Relaxed point defects in Cd2Si2As3P (C2)

Each is one defect in a periodic cell, named by the atoms that it adds and removes. Nearby atoms may have rearranged, and its site needn't be the most stable one. Unless it was free, the lattice is the bulk crystal's, which may come from another functional.

One interstitial H atom (As18Cd12HP6Si12, charge +1), relaxed in r2SCAN:
49
Lattice="-3.3871 8.8229 -5.1611 3.3871 8.8229 5.1611 5.4693 0 -10.3205" pbc="T T T"
As 3.185 4.497 -11.794
As 3.165 10.326 -11.822
Cd 1.154 8.808 -11.038
As 5.441 13.554 -10.31
Cd 3.604 11.761 -9.655
Cd 3.62 5.956 -9.619
As 1.591 7.419 -8.843
Si 5.999 2.935 -8.431
Si 5.913 8.945 -8.403
Si 5.911 14.803 -8.357
P 4.05 4.017 -7.908
P 4.076 10.081 -7.762
P 4.065 15.949 -7.755
Si 2.223 8.947 -7.162
Si 2.16 2.931 -7.145
Si 2.233 14.795 -7.127
As 6.617 7.456 -6.716
As 0.425 10.389 -6.705
H 4.434 4.486 -6.615
Cd -1.534 8.803 -5.912
Cd 4.559 11.788 -5.903
Cd 4.673 6.371 -5.456
As 2.691 1.761 -5.177
As 2.701 13.543 -5.188
As 2.537 7.748 -5.147
Cd 0.792 5.833 -4.478
Cd 7.016 8.825 -4.468
Cd 0.86 11.756 -4.491
As 4.988 4.47 -3.694
As -1.154 7.425 -3.689
As 4.955 10.321 -3.734
Si 3.146 3.048 -3.251
Si 3.124 8.94 -3.2
Si 3.177 14.784 -3.241
P 1.332 4.199 -2.594
P 1.314 10.11 -2.571
P 1.342 15.928 -2.604
Si -0.5 3.041 -1.978
Si -0.491 8.903 -1.971
Si -0.479 14.76 -1.961
As 3.814 7.425 -1.521
As 3.829 13.288 -1.538
Cd 1.842 5.877 -0.721
Cd 1.815 11.793 -0.707
As -0.005 1.753 -0.061
As 0.014 7.676 -0.019
Cd 4.218 8.805 0.695
As 2.254 4.469 1.473
As 2.249 10.381 1.469

One interstitial H atom (As18Cd12HP6Si12, charge -1), loosely relaxed in r2SCAN:
49
Lattice="-3.3871 8.8229 -5.1611 3.3871 8.8229 5.1611 5.4693 0 -10.3205" pbc="T T T"
As 3.16 4.446 -11.78
As 3.155 10.284 -11.822
Cd 1.038 8.879 -10.931
As 5.457 1.782 -10.295
As 5.44 13.551 -10.303
Cd 3.58 11.741 -9.668
Cd 3.693 5.871 -9.595
H 1.879 4.147 -8.923
As 1.608 7.366 -8.821
As 1.601 13.239 -8.768
Si 5.924 8.885 -8.358
Si 5.961 3.015 -8.337
Si 5.911 14.773 -8.325
P 4.059 10.016 -7.793
Si 2.135 3.366 -7.679
P 4.234 4.246 -7.684
P 4.084 15.937 -7.686
Si 2.234 8.864 -7.119
Si 2.241 14.767 -7.092
As 6.572 7.405 -6.635
As 0.441 10.318 -6.65
Cd 4.506 11.705 -5.905
Cd 4.614 5.872 -5.75
Cd -1.561 8.8 -5.836
As 2.654 1.95 -5.316
As 2.703 7.62 -5.154
As 2.705 13.549 -5.136
Cd 0.911 11.726 -4.473
Cd 0.873 5.822 -4.431
Cd 7.028 8.787 -4.429
As 4.95 10.243 -3.745
As -1.122 7.374 -3.65
As -1.072 13.252 -3.634
Si 3.156 2.935 -3.254
Si 3.17 8.843 -3.184
Si 3.138 14.801 -3.161
P 1.361 4.14 -2.551
P 1.353 10.039 -2.576
P 1.312 15.994 -2.602
Si -0.477 8.882 -1.95
Si -0.497 3.015 -1.941
Si -0.479 14.794 -1.949
As 3.822 7.382 -1.451
As 3.749 13.295 -1.464
Cd 1.862 5.813 -0.664
Cd 1.799 11.717 -0.661
As 0.038 7.65 -0.009
Cd 4.37 8.916 0.666
As 2.264 10.322 1.523

One interstitial Cu atom (As18Cd12CuP6Si12, charge -1), loosely relaxed in r2SCAN:
49
Lattice="-3.3871 8.8229 -5.1611 3.3871 8.8229 5.1611 5.4693 0 -10.3205" pbc="T T T"
As 3.152 10.265 -11.801
Cd 0.984 8.921 -10.886
As 5.461 1.804 -10.249
Cd 3.609 11.791 -9.704
Cd 3.983 5.91 -9.508
As 1.604 7.337 -8.837
As 1.617 13.204 -8.714
Si 5.984 3.029 -8.294
Si 5.96 8.874 -8.337
Si 5.927 14.814 -8.332
Si 2.099 3.601 -8.086
P 4.03 9.945 -7.903
P 4.101 15.964 -7.671
P 4.25 4.213 -7.605
Si 2.243 8.81 -7.112
Si 2.254 14.795 -7.104
As 6.55 7.381 -6.61
As 0.479 10.284 -6.592
As 6.519 13.291 -6.636
Cd 4.469 11.437 -5.961
Cd -1.557 8.822 -5.777
Cd 4.602 5.847 -5.677
As 2.647 2.01 -5.257
As 2.712 7.613 -5.115
As 2.662 13.61 -5.112
Cu 5.027 13.669 -4.772
Cd 0.901 5.777 -4.427
Cd 7.036 8.798 -4.432
Cd 0.967 11.679 -4.435
As 4.965 10.236 -3.686
As -1.068 7.37 -3.633
As -1.022 13.233 -3.597
Si 3.161 2.886 -3.184
Si 3.169 8.84 -3.144
Si 3.111 14.822 -3.096
P 1.369 4.128 -2.51
P 1.375 10.047 -2.52
P 1.299 16.038 -2.54
Si -0.498 3.024 -1.887
Si -0.464 8.893 -1.938
Si -0.472 14.808 -1.926
As 3.819 13.259 -1.481
As 3.844 7.387 -1.417
Cd 1.943 5.759 -0.638
Cd 1.869 11.723 -0.611
As 0.176 7.678 -0.024
As 0.023 13.569 0.024
Cd 4.435 8.934 0.708
As 2.286 10.326 1.576

One interstitial Cu atom (As36Cd24CuP12Si24, charge +1), relaxed in r2SCAN:
97
Lattice="-12.2435 5.882 -0.0018 0.6524 -8.8229 10.3214 6.7742 5.882 10.3222" pbc="T T T"
As -3.818 1.526 1.524
As -9.966 4.479 1.5
Si -9.298 5.951 3.221
Si -3.205 2.989 3.285
As 1.147 1.514 3.703
As -4.99 4.467 3.69
Cd -0.87 -0.008 4.468
Cd -6.994 2.931 4.458
As -2.722 1.737 5.214
As -8.84 4.703 5.169
Cd -10.712 2.951 5.848
Cd -4.61 -0.012 5.868
Cd 1.541 2.946 5.884
Cd -4.598 5.876 5.884
As -0.462 4.478 6.63
As -0.458 -1.41 6.668
As -6.572 1.539 6.656
As -6.583 7.42 6.655
Si -2.288 -2.825 7.106
Si -8.359 0.076 7.107
Si -2.246 3.017 7.137
Si -8.369 5.956 7.118
P 2.036 1.238 7.746
P -10.181 1.26 7.72
P -4.114 -1.684 7.762
P -4.081 4.182 7.753
Si 0.242 -5.801 8.318
Si -5.942 -2.868 8.38
Si 0.195 0.083 8.377
Si -5.918 3.017 8.378
Si 0.189 5.955 8.361
Si -5.924 8.891 8.376
As -1.567 -4.354 8.794
As -7.742 -1.406 8.843
As -7.713 4.474 8.835
As 4.519 4.466 8.828
As -1.604 7.411 8.827
As -1.597 1.535 8.855
Cd -3.665 -5.888 9.588
Cd -9.686 -3.008 9.6
Cd 2.54 -2.943 9.608
Cd -3.609 0.022 9.619
Cd 2.518 2.938 9.616
Cd -3.606 5.887 9.619
As 0.679 -7.033 10.326
As -5.47 -4.119 10.333
As 0.708 -1.157 10.326
As -5.461 1.774 10.334
As 0.66 4.702 10.31
As -5.46 7.65 10.33
Cu -1.262 -5.594 10.937
Cd -1.196 -2.83 11.017
Cd -7.309 -0.002 11.034
Cd -1.204 2.944 11.044
Cd 4.92 5.821 11.03
Cd -7.321 5.881 11.026
Cd -1.216 8.814 11.025
As 2.951 -4.336 11.817
As -3.206 -1.388 11.823
As 2.941 1.541 11.809
As -3.189 4.482 11.814
Si 1.195 -5.805 12.324
Si -4.979 -2.874 12.285
Si 1.15 0.089 12.288
Si -4.984 3.029 12.28
Si 1.113 5.947 12.259
Si -4.983 8.895 12.28
P -6.815 -1.704 12.906
P -0.693 1.242 12.909
P -6.82 4.194 12.908
P 5.428 4.172 12.927
P -0.706 7.124 12.9
P -0.691 -4.665 12.958
Si 3.596 -2.858 13.542
Si -2.536 0.09 13.541
Si 3.575 3.019 13.532
Si -2.541 5.958 13.534
As 1.799 -1.403 13.999
As -4.341 1.534 13.989
As 1.783 4.482 13.987
As -4.337 7.412 13.996
Cd -0.218 -2.853 14.81
Cd -6.336 0.003 14.778
Cd 5.905 0.014 14.773
Cd -0.213 2.949 14.775
As 4.051 -4.112 15.492
As -2.105 -1.163 15.493
As 4.04 1.778 15.494
As -2.065 4.708 15.483
Cd 2.181 0.008 16.19
Cd -3.923 2.938 16.174
As 6.33 -1.414 16.958
As 0.193 1.542 16.976
Si 4.531 -2.861 17.439
Si -1.597 0.079 17.437
P -3.445 1.234 18.045
P 2.685 -1.702 18.057

One interstitial Cu atom (As36Cd24CuP12Si24, atomic moments summing to 0.3 μB), relaxed in r2SCAN:
97
Lattice="-12.2435 5.882 -0.0018 0.6524 -8.8229 10.3214 6.7742 5.882 10.3222" pbc="T T T"
As -3.824 1.533 1.524
As -9.971 4.478 1.51
Si -9.29 5.957 3.222
Si -3.19 3.001 3.275
As 1.149 1.517 3.689
As -4.99 4.468 3.672
Cd -6.994 2.933 4.444
Cd -0.87 -0.003 4.463
As -2.727 1.742 5.201
As -8.841 4.701 5.165
Cd -10.721 2.956 5.846
Cd -4.612 -0.007 5.856
Cd 1.533 2.947 5.875
Cd -4.609 5.875 5.872
As -0.467 4.483 6.635
As -0.468 -1.402 6.671
As -6.58 1.543 6.655
As -6.59 7.425 6.656
Si -2.3 -2.82 7.097
Si -8.373 0.082 7.1
Si -2.259 3.023 7.121
Si -8.381 5.96 7.111
P 2.032 1.246 7.738
P -10.189 1.267 7.717
P -4.088 4.189 7.743
P -4.119 -1.675 7.751
Si 0.246 -5.797 8.332
Si -5.938 -2.863 8.379
Si 0.203 0.087 8.378
Si -5.917 3.023 8.375
Si 0.192 5.96 8.362
Si -5.925 8.898 8.377
As -1.571 -4.353 8.791
As -7.741 -1.402 8.832
As -1.595 1.541 8.837
As -7.712 4.482 8.829
As 4.516 4.476 8.82
As -1.607 7.415 8.816
Cd -3.661 -5.882 9.586
Cd -9.678 -3.016 9.597
Cd 2.537 -2.939 9.601
Cd -3.613 0.027 9.61
Cd 2.514 2.943 9.606
Cd -3.61 5.888 9.61
As 0.7 -7.036 10.32
As -5.477 -4.12 10.325
As 0.702 -1.16 10.321
As -5.469 1.776 10.327
As 0.65 4.698 10.304
As -5.462 7.651 10.324
Cu -1.255 -5.622 10.953
Cd -1.198 -2.844 11.012
Cd -7.315 0 11.031
Cd -1.213 2.942 11.04
Cd 4.926 5.841 11.027
Cd -7.326 5.889 11.03
Cd -1.22 8.814 11.023
As 2.947 -4.327 11.821
As -3.213 -1.387 11.815
As 2.93 1.551 11.814
As -3.198 4.487 11.815
Si 1.098 5.948 12.246
Si 1.184 -5.797 12.314
Si -4.991 -2.87 12.272
Si 1.136 0.097 12.274
Si -4.996 3.033 12.27
Si -4.997 8.899 12.273
P -6.817 -1.696 12.901
P -0.7 1.249 12.907
P -6.822 4.202 12.908
P 5.426 4.188 12.918
P -0.711 7.124 12.893
P -0.686 -4.648 12.96
Si 3.603 -2.851 13.547
Si -2.535 0.091 13.534
Si 3.586 3.03 13.533
Si -2.537 5.96 13.536
As 1.808 -1.386 13.987
As -4.34 1.538 13.979
As 1.781 4.484 13.969
As -4.339 7.415 13.985
Cd -0.209 -2.84 14.808
Cd -6.339 0.007 14.773
Cd 5.896 0.022 14.777
Cd -0.219 2.956 14.766
As 4.048 -4.113 15.49
As -2.113 -1.163 15.485
As 4.033 1.784 15.489
As -2.076 4.707 15.482
Cd 2.18 0.018 16.194
Cd -3.939 2.944 16.172
As 6.318 -1.403 16.965
As 0.181 1.548 16.975
Si 4.516 -2.852 17.431
Si -1.611 0.083 17.427
P -3.453 1.24 18.04
P 2.677 -1.693 18.056

One interstitial Be atom (As18BeCd12P6Si12), loosely relaxed in r2SCAN:
49
Lattice="-3.3871 8.8229 -5.1611 3.3871 8.8229 5.1611 5.4693 0 -10.3205" pbc="T T T"
As 3.144 10.303 -11.833
Cd 0.972 8.967 -10.928
As 5.471 1.798 -10.272
Cd 3.587 11.821 -9.725
Cd 3.873 6.011 -9.537
As 1.558 7.374 -8.859
As 1.599 13.224 -8.717
Si 5.954 8.866 -8.378
Si 5.881 14.835 -8.354
Si 5.994 3.051 -8.348
Si 2.1 3.635 -8.174
P 4.018 9.937 -7.966
P 4.239 4.26 -7.698
P 4.086 16.013 -7.708
Si 2.241 8.822 -7.123
Si 2.266 14.821 -7.127
As 0.455 4.456 -6.692
As 6.528 7.369 -6.65
As 0.484 10.304 -6.599
As 6.454 13.303 -6.623
Cd 4.537 11.277 -5.966
Cd -1.531 8.817 -5.782
Cd 4.582 5.825 -5.708
As 2.643 2.054 -5.274
As 2.728 7.622 -5.134
As 2.82 13.648 -5.129
Be 5.053 13.538 -4.873
Cd 0.911 5.795 -4.457
Cd 7.05 8.793 -4.503
Cd 1.049 11.729 -4.471
As -1.083 7.356 -3.634
As 5.008 10.225 -3.645
As -0.987 13.243 -3.636
Si 3.141 2.906 -3.19
Si 3.168 8.847 -3.158
Si 3.08 14.87 -3.08
P 1.381 10.067 -2.552
P 1.273 16.068 -2.566
P 1.332 4.153 -2.524
Si -0.475 8.922 -1.974
Si -0.513 3.02 -1.882
Si -0.48 14.813 -1.948
As 3.853 7.405 -1.413
Cd 1.924 5.786 -0.66
Cd 1.883 11.736 -0.653
As 0.152 7.688 -0.069
As 0.026 13.572 0.005
Cd 4.431 8.988 0.695
As 2.258 10.357 1.56

One interstitial Be atom (As18BeCd12P6Si12, charge -2), loosely relaxed in r2SCAN:
49
Lattice="-3.3871 8.8229 -5.1611 3.3871 8.8229 5.1611 5.4693 0 -10.3205" pbc="T T T"
As 3.275 4.567 -11.78
As 3.197 10.366 -11.732
Cd 1.328 8.738 -10.845
As 5.517 13.643 -10.22
Cd 3.668 11.86 -9.614
Cd 3.527 5.999 -9.516
As 1.482 7.328 -8.68
Si 5.934 3.006 -8.332
Si 5.977 8.947 -8.349
Si 5.921 14.909 -8.305
P 4.078 4.137 -7.773
P 4.187 10.154 -7.757
P 4.098 16.12 -7.774
Si 2.343 8.938 -7.286
Si 2.275 14.91 -7.186
Si 2.235 3.013 -7.096
As 0.496 10.335 -6.804
As 0.576 4.563 -6.68
As 6.449 7.463 -6.582
Cd 4.41 5.905 -5.914
Cd -1.494 8.795 -5.885
Cd 4.654 11.845 -5.9
As 2.77 1.748 -5.181
As 2.671 7.798 -5.203
Cd 1.718 11.899 -5.195
As 3.345 14.138 -5.235
Cd 6.97 8.945 -4.492
Cd 0.873 5.962 -4.445
As 5.006 4.547 -3.728
As 4.92 10.411 -3.678
As -1.094 7.503 -3.602
As -1.041 13.215 -3.51
Si 3.217 3.051 -3.286
Si 3.101 8.984 -3.207
Si 2.207 13.75 -3.122
Be 0.787 12.074 -3.04
P 1.405 4.22 -2.597
P 1.299 15.824 -2.539
P 1.317 10.127 -2.382
Si -0.429 3.069 -1.953
Si -0.453 8.914 -1.813
Si -0.593 14.871 -1.84
As 3.807 7.446 -1.515
Cd 1.949 5.778 -0.597
Cd 2.003 11.908 -0.545
As 0.057 1.801 -0.007
As 0.064 7.597 0.084
Cd 4.347 8.739 0.747
As 2.356 10.34 1.541

One interstitial Be atom (As18BeCd12P6Si12, charge -1, atomic moments summing to 0.4 μB), loosely relaxed in r2SCAN:
49
Lattice="-3.3871 8.8229 -5.1611 3.3871 8.8229 5.1611 5.4693 0 -10.3205" pbc="T T T"
As 3.279 4.568 -11.767
As 3.171 10.354 -11.742
Cd 1.323 8.701 -10.84
As 5.504 13.609 -10.258
Cd 3.646 11.846 -9.623
Cd 3.527 6.043 -9.521
As 1.462 7.334 -8.64
Si 5.914 3 -8.327
Si 5.969 8.944 -8.349
Si 5.925 14.864 -8.325
P 4.068 4.159 -7.778
P 4.174 10.153 -7.762
P 4.111 16.088 -7.784
Si 2.337 8.941 -7.259
Si 2.266 14.914 -7.191
Si 2.243 3.02 -7.091
As 0.487 10.343 -6.755
As 0.538 4.52 -6.618
As 6.44 7.453 -6.589
Cd 4.416 5.897 -5.899
Cd -1.492 8.78 -5.866
Cd 4.702 11.812 -5.898
As 2.804 1.764 -5.175
As 2.685 7.796 -5.186
Cd 1.743 11.943 -5.235
As 3.33 14.099 -5.234
Cd 6.992 8.922 -4.494
Cd 0.896 5.964 -4.437
As 5.007 4.543 -3.713
As 4.956 10.407 -3.67
As -1.1 7.47 -3.615
As -1.076 13.228 -3.534
Si 3.221 3.058 -3.262
Si 3.131 8.999 -3.212
Si 2.245 13.819 -3.093
Be 0.778 12.155 -3.006
P 1.403 4.218 -2.589
P 1.291 15.833 -2.553
P 1.295 10.156 -2.487
Si -0.43 3.07 -1.944
Si -0.475 8.932 -1.864
Si -0.601 14.866 -1.86
As 3.808 7.47 -1.505
Cd 1.931 5.807 -0.622
Cd 1.992 11.818 -0.523
As 0.056 1.797 -0.005
As 0.066 7.64 0.05
Cd 4.381 8.766 0.735
As 2.37 10.316 1.567

One interstitial Be atom (As18BeCd12P6Si12, charge +1, atomic moments summing to 0.4 μB), loosely relaxed in r2SCAN:
49
Lattice="-3.3871 8.8229 -5.1611 3.3871 8.8229 5.1611 5.4693 0 -10.3205" pbc="T T T"
As 3.22 4.446 -11.818
As 3.178 10.321 -11.761
Cd 1.149 8.815 -11.005
As 5.436 1.853 -10.302
Be 3.547 3.087 -9.685
Cd 3.636 5.994 -9.654
Cd 3.648 11.771 -9.61
As 1.607 7.414 -8.824
Si 5.922 14.831 -8.362
Si 6.028 3.023 -8.29
Si 5.927 8.918 -8.35
P 4.098 4.124 -7.786
P 4.082 10.057 -7.734
P 4.077 15.936 -7.717
Si 2.231 2.997 -7.103
Si 2.236 8.912 -7.11
Si 2.233 14.767 -7.14
As 0.446 4.463 -6.662
As 6.577 7.403 -6.665
As 0.42 10.367 -6.657
Cd 4.564 5.932 -5.859
Cd -1.517 8.767 -5.863
Cd 4.531 11.776 -5.891
As 2.689 1.764 -5.158
As 2.692 7.665 -5.164
As 2.718 13.545 -5.174
Cd 0.848 5.891 -4.484
Cd 6.985 8.749 -4.455
Cd 0.921 11.727 -4.456
As 5.007 4.455 -3.717
As -1.126 7.433 -3.652
As 5.009 10.374 -3.7
As -1.067 13.278 -3.636
Si 3.199 3.024 -3.229
Si 3.179 8.841 -3.168
Si 3.199 14.774 -3.213
P 1.383 4.205 -2.614
P 1.366 10.038 -2.584
P 1.36 15.939 -2.592
Si -0.429 3.039 -2.033
Si -0.468 8.92 -1.954
Si -0.458 14.786 -1.935
As 3.803 7.338 -1.481
Cd 1.831 5.81 -0.665
Cd 1.848 11.741 -0.717
As 0.053 7.685 -0.003
As 0.024 13.556 0.02
Cd 4.24 8.775 0.672
As 2.273 10.338 1.479

One interstitial Be atom (As36BeCd24P12Si24, charge +2), relaxed in r2SCAN:
97
Lattice="-12.2435 5.882 -0.0018 0.6524 -8.8229 10.3214 6.7742 5.882 10.3222" pbc="T T T"
As -3.745 1.533 1.528
As -9.971 4.489 1.503
Si -9.277 5.955 3.221
Si -3.208 2.981 3.319
As 1.163 1.509 3.713
As -4.985 4.465 3.703
Cd -0.843 -0.025 4.504
Cd -6.987 2.922 4.462
As -2.7 1.726 5.227
As -8.83 4.7 5.165
Cd -10.711 2.959 5.843
Cd -4.599 -0.022 5.866
Cd 1.562 2.957 5.89
Cd -4.581 5.881 5.896
As -0.458 4.481 6.602
As -6.576 7.416 6.648
As -0.467 -1.439 6.715
As -6.555 1.533 6.662
Si -8.345 0.073 7.107
Si -2.236 3.026 7.138
Si -8.359 5.953 7.114
Si -2.303 -2.852 7.151
P 2.047 1.238 7.733
P -10.159 1.272 7.714
P -4.121 -1.69 7.774
P -4.069 4.184 7.754
Si 0.277 -5.79 8.3
Si 0.195 5.963 8.338
Si -5.953 -2.874 8.388
Si 0.214 0.088 8.384
Si -5.903 3.02 8.378
Si -5.91 8.881 8.368
As -1.577 1.542 8.85
As 4.522 4.447 8.806
As -7.694 4.479 8.833
As -1.592 7.417 8.819
As -1.521 -4.37 8.889
As -7.762 -1.412 8.852
Cd -3.674 -5.884 9.577
Cd -9.728 -3.007 9.602
Cd 2.57 -2.947 9.605
Cd -3.603 0.037 9.611
Cd 2.525 2.914 9.618
Cd -3.589 5.889 9.615
As 0.578 -6.985 10.348
As -5.461 -4.116 10.342
As 0.76 -1.143 10.325
As -5.457 1.781 10.335
As 0.669 4.697 10.284
As -5.445 7.648 10.325
Be -1.31 -5.764 10.929
Cd -1.168 -2.751 11.017
Cd -7.283 -0.009 11.034
Cd -1.192 2.943 11.05
Cd -7.306 5.883 11.029
Cd -1.219 8.824 11.019
Cd 4.919 5.703 11.05
As 2.98 -4.333 11.823
As -3.211 -1.371 11.822
As 2.96 1.546 11.837
As -3.174 4.487 11.813
Si 1.129 5.951 12.216
Si 1.242 -5.812 12.33
Si -4.964 -2.875 12.295
Si 1.16 0.102 12.291
Si -4.97 3.033 12.28
Si -4.963 8.878 12.28
P -0.73 -4.729 12.807
P -6.795 -1.703 12.91
P -0.679 1.253 12.915
P -6.805 4.198 12.909
P -0.675 7.135 12.881
P 5.464 4.15 12.974
Si -2.526 0.104 13.539
Si -2.504 5.955 13.529
Si 3.619 -2.857 13.552
Si 3.601 3.011 13.564
As 1.8 -1.417 13.982
As -4.332 1.543 13.99
As 1.816 4.501 13.955
As -4.302 7.405 13.992
Cd -0.234 -2.881 14.748
Cd -6.318 0.005 14.777
Cd 5.922 0.024 14.765
Cd -0.183 2.967 14.767
As 4.076 -4.109 15.499
As -2.096 -1.159 15.481
As 4.045 1.756 15.528
As -2.044 4.71 15.482
Cd 2.173 -0.009 16.183
Cd -3.902 2.944 16.172
As 6.348 -1.401 16.954
As 0.2 1.547 16.97
Si 4.55 -2.848 17.438
Si -1.587 0.082 17.429
P -3.441 1.23 18.037
P 2.7 -1.701 18.056

One interstitial Al atom (AlAs18Cd12P6Si12, charge +3), loosely relaxed in r2SCAN:
49
Lattice="-3.3871 8.8229 -5.1611 3.3871 8.8229 5.1611 5.4693 0 -10.3205" pbc="T T T"
As 3.267 4.49 -11.779
As 3.187 10.337 -11.765
Cd 1.163 8.848 -10.996
As 5.469 1.824 -10.313
As 5.466 13.542 -10.293
Al 3.398 3.028 -9.751
Cd 3.65 6.115 -9.61
Cd 3.62 11.781 -9.607
As 1.571 7.435 -8.823
Si 5.865 14.825 -8.366
Si 6.035 3.028 -8.284
Si 5.93 8.942 -8.333
P 4.067 4.124 -7.752
P 4.052 10.052 -7.753
P 4.076 15.932 -7.654
Si 2.204 14.788 -7.152
Si 2.193 8.93 -7.118
Si 2.204 3.007 -6.979
As 6.566 7.401 -6.669
As 0.387 10.367 -6.63
Cd 4.342 11.785 -5.963
Cd -1.456 8.651 -5.86
Cd 4.558 5.972 -5.81
As 2.655 7.674 -5.191
As 2.647 13.572 -5.171
As 2.7 1.75 -5.089
Cd 0.835 5.877 -4.476
Cd 0.843 11.759 -4.46
Cd 7.016 8.653 -4.445
As 4.987 4.459 -3.705
As -1.139 7.39 -3.594
As 5.052 10.332 -3.597
Si 3.188 3.037 -3.192
Si 3.114 8.88 -3.249
Si 3.186 14.781 -3.216
P 1.395 4.239 -2.594
P 1.348 10.096 -2.593
P 1.337 15.923 -2.607
Si -0.396 3.049 -2.037
Si -0.468 8.932 -1.936
Si -0.472 14.78 -1.926
As 3.845 7.463 -1.525
As 3.803 13.299 -1.492
Cd 1.875 5.901 -0.704
Cd 1.833 11.754 -0.694
As 0.088 7.725 0.008
Cd 4.222 8.8 0.713
As 2.275 4.505 1.506
As 2.263 10.364 1.492

One interstitial Al atom (AlAs18Cd12P6Si12, charge +1), relaxed in r2SCAN:
49
Lattice="-3.3871 8.8229 -5.1611 3.3871 8.8229 5.1611 5.4693 0 -10.3205" pbc="T T T"
As 3.147 10.304 -11.789
As 3.123 4.465 -11.729
Cd 1.152 8.773 -10.966
As 5.468 1.78 -10.263
As 5.475 13.554 -10.276
Cd 4.086 6.059 -9.659
Cd 3.599 11.797 -9.687
Al 1.85 4.512 -9.335
As 1.64 7.281 -8.828
Si 5.928 3.017 -8.304
Si 5.956 8.889 -8.337
Si 5.898 14.814 -8.318
P 4.009 9.931 -7.925
P 4.096 4.193 -7.74
P 4.063 15.967 -7.74
Si 2.207 3.05 -7.16
Si 2.223 8.822 -7.124
Si 2.245 14.792 -7.141
As 0.43 10.285 -6.675
As 6.525 7.388 -6.623
Cd 4.357 11.547 -6.082
Cd 4.554 5.843 -5.811
Cd -1.568 8.797 -5.787
As 2.704 1.76 -5.176
As 2.625 13.549 -5.154
As 2.708 7.629 -5.148
Cd 6.971 8.843 -4.464
Cd 0.817 11.708 -4.501
Cd 0.872 5.855 -4.424
As 4.93 10.358 -3.715
As 4.982 4.42 -3.639
As -1.111 7.378 -3.612
As -1.121 13.267 -3.593
Si 3.164 2.963 -3.208
Si 3.153 8.876 -3.197
Si 3.091 14.781 -3.142
P 1.339 4.142 -2.566
P 1.344 10.086 -2.608
P 1.293 15.99 -2.534
Si -0.474 8.936 -1.97
Si -0.492 3.017 -1.88
Si -0.504 14.794 -1.903
As 3.849 7.41 -1.474
As 3.765 13.263 -1.438
Cd 1.99 5.736 -0.693
Cd 1.786 11.7 -0.658
As 0.31 7.773 -0.082
Cd 4.235 8.846 0.725
As 2.238 10.376 1.566

One interstitial Al atom (AlAs18Cd12P6Si12, charge -1), relaxed in r2SCAN:
49
Lattice="-3.3871 8.8229 -5.1611 3.3871 8.8229 5.1611 5.4693 0 -10.3205" pbc="T T T"
As 3.208 10.268 -11.834
Cd 1.219 8.708 -11.008
As 5.401 1.82 -10.304
Cd 3.789 5.779 -9.705
Cd 3.637 11.757 -9.706
As 1.714 7.414 -8.754
Si 5.962 8.896 -8.39
Si 5.981 14.78 -8.38
Si 5.963 3.001 -8.324
P 4.146 10.095 -7.803
P 4.115 15.896 -7.77
P 4.164 4.158 -7.743
Si 2.313 2.985 -7.197
Si 2.284 14.68 -7.195
Si 0.009 6.766 -7.091
Si 2.333 8.955 -7.115
As 6.556 7.396 -6.68
As 0.413 10.289 -6.71
As 6.579 13.225 -6.718
As 0.506 4.333 -6.589
Cd 4.583 5.866 -5.895
Cd -1.728 8.838 -5.883
Cd 4.417 11.795 -5.936
As 2.802 1.717 -5.215
As 2.814 7.689 -5.174
As 2.509 13.584 -5.187
Cd 6.975 8.779 -4.483
Cd 0.843 11.671 -4.542
Cd 0.966 5.906 -4.405
As 5.002 4.423 -3.765
Al 4.524 13.719 -3.834
As -1.096 7.42 -3.7
As 4.977 10.326 -3.738
As -1.089 13.235 -3.624
Si 3.229 2.96 -3.251
Si 3.221 8.869 -3.196
P 1.268 15.982 -2.667
P 1.406 4.127 -2.593
P 1.382 10.051 -2.612
Si -0.45 2.999 -2.01
Si -0.429 8.867 -1.973
Si -0.473 14.819 -1.976
As 3.862 7.316 -1.555
Cd 1.915 5.774 -0.673
Cd 1.787 11.731 -0.699
As 0.076 7.635 -0.028
As 0.012 13.573 -0.029
Cd 4.303 8.805 0.573
As 2.307 10.307 1.456

One interstitial Al atom (AlAs18Cd12P6Si12, atomic moments summing to 0.4 μB), loosely relaxed in r2SCAN:
49
Lattice="-3.3871 8.8229 -5.1611 3.3871 8.8229 5.1611 5.4693 0 -10.3205" pbc="T T T"
As 3.218 10.308 -11.841
Cd 1.242 8.736 -11.075
As 5.386 1.816 -10.314
Cd 3.726 5.834 -9.691
Cd 3.644 11.757 -9.682
As 1.601 7.45 -8.773
Si 5.961 3.007 -8.363
Si 5.977 8.88 -8.392
Si 5.979 14.766 -8.384
P 4.142 4.153 -7.755
P 4.154 10.067 -7.812
P 4.125 15.898 -7.785
Si 2.297 14.702 -7.215
Si 2.361 2.923 -7.118
Si 2.355 8.934 -7.104
Si -0.04 6.807 -7.038
As 6.557 7.378 -6.682
As 0.426 10.268 -6.705
As 6.585 13.241 -6.701
As 0.542 4.329 -6.624
Cd 4.583 5.852 -5.905
Cd -1.748 8.847 -5.882
Cd 4.492 11.739 -5.947
As 2.574 13.484 -5.268
As 2.819 1.695 -5.166
As 2.832 7.679 -5.166
Cd 6.976 8.764 -4.501
Cd 0.831 11.643 -4.511
Cd 0.971 5.922 -4.4
As 5.005 4.43 -3.766
Al 4.411 13.825 -3.797
As -1.112 7.418 -3.701
As 5.018 10.33 -3.71
As -1.086 13.248 -3.654
Si 3.24 2.973 -3.226
Si 3.238 8.879 -3.201
P 1.255 15.966 -2.672
P 1.403 4.137 -2.6
P 1.39 10.035 -2.595
Si -0.452 3.006 -2.001
Si -0.445 8.871 -1.976
Si -0.477 14.797 -1.967
As 3.877 7.334 -1.551
Cd 1.897 5.812 -0.694
Cd 1.812 11.729 -0.715
As 0.051 7.633 -0.025
As 0.025 13.55 -0.028
Cd 4.284 8.809 0.588
As 2.303 10.323 1.459
